Relaxed structures: P63/mmc Mg(0001) on Fm-3m PmPo(100)

12 cells of Mg(0001) on 5 of PmPo(100), with [11-20] along [001]; the film is strained by +2.4% and −1.4% in the plane and −0.1% along its normal. The learned potential PET-MAD placed the film on the substrate, for up to three pairs of terminations. DFT then relaxed up to 6 Å on each side of the interface, with the rest of the substrate held and the rest of the film rigid, and the same atoms of each slab alone.

The interface (Mg60Pm20Po20), relaxed in r2SCAN+rVV10:
100
Lattice="4.5509 4.5509 0 -13.6526 9.1018 0 0 0 38.4" pbc="T T F"
Po -4.538 4.548 7.109
Po 0.013 4.548 7.109
Po -13.64 9.099 7.109
Po -9.089 9.099 7.109
Po -4.538 9.099 7.109
Pm -2.257 2.276 7.714
Pm -6.808 6.827 7.714
Pm -2.257 6.827 7.714
Pm -11.359 11.378 7.714
Pm -6.808 11.378 7.714
Pm -4.54 4.553 10.595
Pm 0.011 4.553 10.595
Pm -13.642 9.104 10.595
Pm -9.091 9.104 10.595
Pm -4.54 9.104 10.595
Po -2.269 2.277 10.857
Po -6.82 6.828 10.857
Po -2.269 6.828 10.857
Po -11.37 11.379 10.857
Po -6.82 11.379 10.857
Pm -2.292 2.294 14.012
Pm 2.264 2.292 14.01
Pm -6.838 6.841 14.006
Pm -2.286 6.844 13.956
Pm -6.837 11.393 14.003
Po -0.012 0.017 14.114
Po -4.561 4.569 14.088
Po -0.012 4.566 14.081
Po -9.111 9.116 14.109
Po -4.562 9.117 14.083
Po -2.29 6.851 17.138
Po -2.293 2.313 17.217
Po 2.244 2.314 17.222
Po -6.826 6.842 17.212
Po -6.821 11.366 17.209
Pm -0.03 4.607 17.744
Pm -4.526 9.097 17.781
Pm -9.161 9.152 17.884
Pm -9.076 13.634 17.896
Pm -4.566 4.578 18.037
Mg -2.217 6.92 20.315
Mg 1.557 3.173 20.558
Mg -5.96 10.694 20.587
Mg -1.5 3.931 20.741
Mg -7.465 5.358 20.7
Mg 0.776 6.209 20.69
Mg -11.328 9.19 20.692
Mg -9.042 11.462 20.7
Mg -5.201 7.631 20.767
Mg -0.717 0.887 20.935
Mg -8.259 8.438 20.943
Mg -4.489 4.649 21.148
Mg -7.299 12.016 23.317
Mg 1.054 1.418 23.392
Mg -2.036 2.199 23.372
Mg 3.309 3.668 23.397
Mg 0.288 4.433 23.364
Mg -8.83 6.687 23.407
Mg -3.491 8.219 23.357
Mg -6.514 9.005 23.413
Mg -9.58 9.743 23.417
Mg -2.718 5.24 23.453
Mg -5.817 5.984 23.462
Mg -0.515 7.436 23.456
Mg -0.683 0.856 25.99
Mg 1.593 3.131 25.99
Mg -1.441 3.89 25.99
Mg -4.475 4.648 25.99
Mg -7.509 5.407 25.99
Mg 0.834 6.165 25.99
Mg -2.2 6.924 25.99
Mg -5.234 7.682 25.99
Mg -8.268 8.441 25.99
Mg -11.302 9.199 25.99
Mg -5.992 10.716 25.99
Mg -9.026 11.474 25.99
Mg 1.051 1.399 28.58
Mg -1.983 2.158 28.58
Mg 3.327 3.675 28.58
Mg 0.293 4.433 28.58
Mg -2.741 5.192 28.58
Mg -5.775 5.95 28.58
Mg -8.809 6.708 28.58
Mg -0.466 7.467 28.58
Mg -3.5 8.226 28.58
Mg -6.534 8.984 28.58
Mg -9.568 9.742 28.58
Mg -7.292 12.018 28.58
Mg -0.681 0.855 31.19
Mg 1.595 3.131 31.19
Mg -1.439 3.889 31.19
Mg -4.473 4.648 31.19
Mg -7.507 5.406 31.19
Mg 0.836 6.165 31.19
Mg -2.198 6.923 31.19
Mg -5.232 7.682 31.19
Mg -8.265 8.44 31.19
Mg -11.299 9.199 31.19
Mg -5.99 10.716 31.19
Mg -9.024 11.474 31.19

The strained slab of P63/mmc Mg(0001) alone (Mg60), relaxed in r2SCAN+rVV10:
60
Lattice="4.5509 4.5509 0 -13.6526 9.1018 0 0 0 24" pbc="T T F"
Mg -0.689 0.862 6.805
Mg 1.586 3.136 6.806
Mg -1.446 3.896 6.801
Mg -4.481 4.654 6.815
Mg -7.518 5.412 6.802
Mg 0.827 6.169 6.801
Mg -2.206 6.929 6.802
Mg -5.241 7.689 6.801
Mg -8.274 8.446 6.803
Mg -11.308 9.205 6.804
Mg -6 10.722 6.806
Mg -9.033 11.48 6.804
Mg 1.027 1.421 9.413
Mg -2.007 2.18 9.411
Mg 3.303 3.697 9.414
Mg 0.27 4.454 9.413
Mg -2.764 5.213 9.414
Mg -5.798 5.971 9.411
Mg -8.832 6.73 9.414
Mg -0.488 7.489 9.415
Mg -3.523 8.247 9.413
Mg -6.557 9.006 9.413
Mg -9.591 9.764 9.412
Mg -7.316 12.041 9.414
Mg -0.693 0.861 11.999
Mg 1.582 3.137 11.999
Mg -1.452 3.895 11.999
Mg -4.486 4.654 11.999
Mg -7.52 5.412 11.999
Mg 0.824 6.171 11.999
Mg -2.21 6.929 11.999
Mg -5.244 7.688 11.999
Mg -8.278 8.446 11.999
Mg -11.312 9.204 11.999
Mg -6.003 10.722 11.999
Mg -9.036 11.48 11.999
Mg 1.041 1.405 14.589
Mg -1.993 2.163 14.589
Mg 3.316 3.68 14.589
Mg 0.282 4.439 14.589
Mg -2.752 5.197 14.589
Mg -5.785 5.956 14.589
Mg -8.819 6.714 14.589
Mg -0.476 7.473 14.589
Mg -3.51 8.231 14.589
Mg -6.544 8.989 14.589
Mg -9.578 9.748 14.589
Mg -7.302 12.023 14.589
Mg -0.691 0.861 17.199
Mg 1.584 3.136 17.199
Mg -1.449 3.895 17.199
Mg -4.483 4.653 17.199
Mg -7.517 5.412 17.199
Mg 0.826 6.17 17.199
Mg -2.208 6.929 17.199
Mg -5.242 7.687 17.199
Mg -8.276 8.446 17.199
Mg -11.31 9.204 17.199
Mg -6 10.721 17.199
Mg -9.034 11.479 17.199
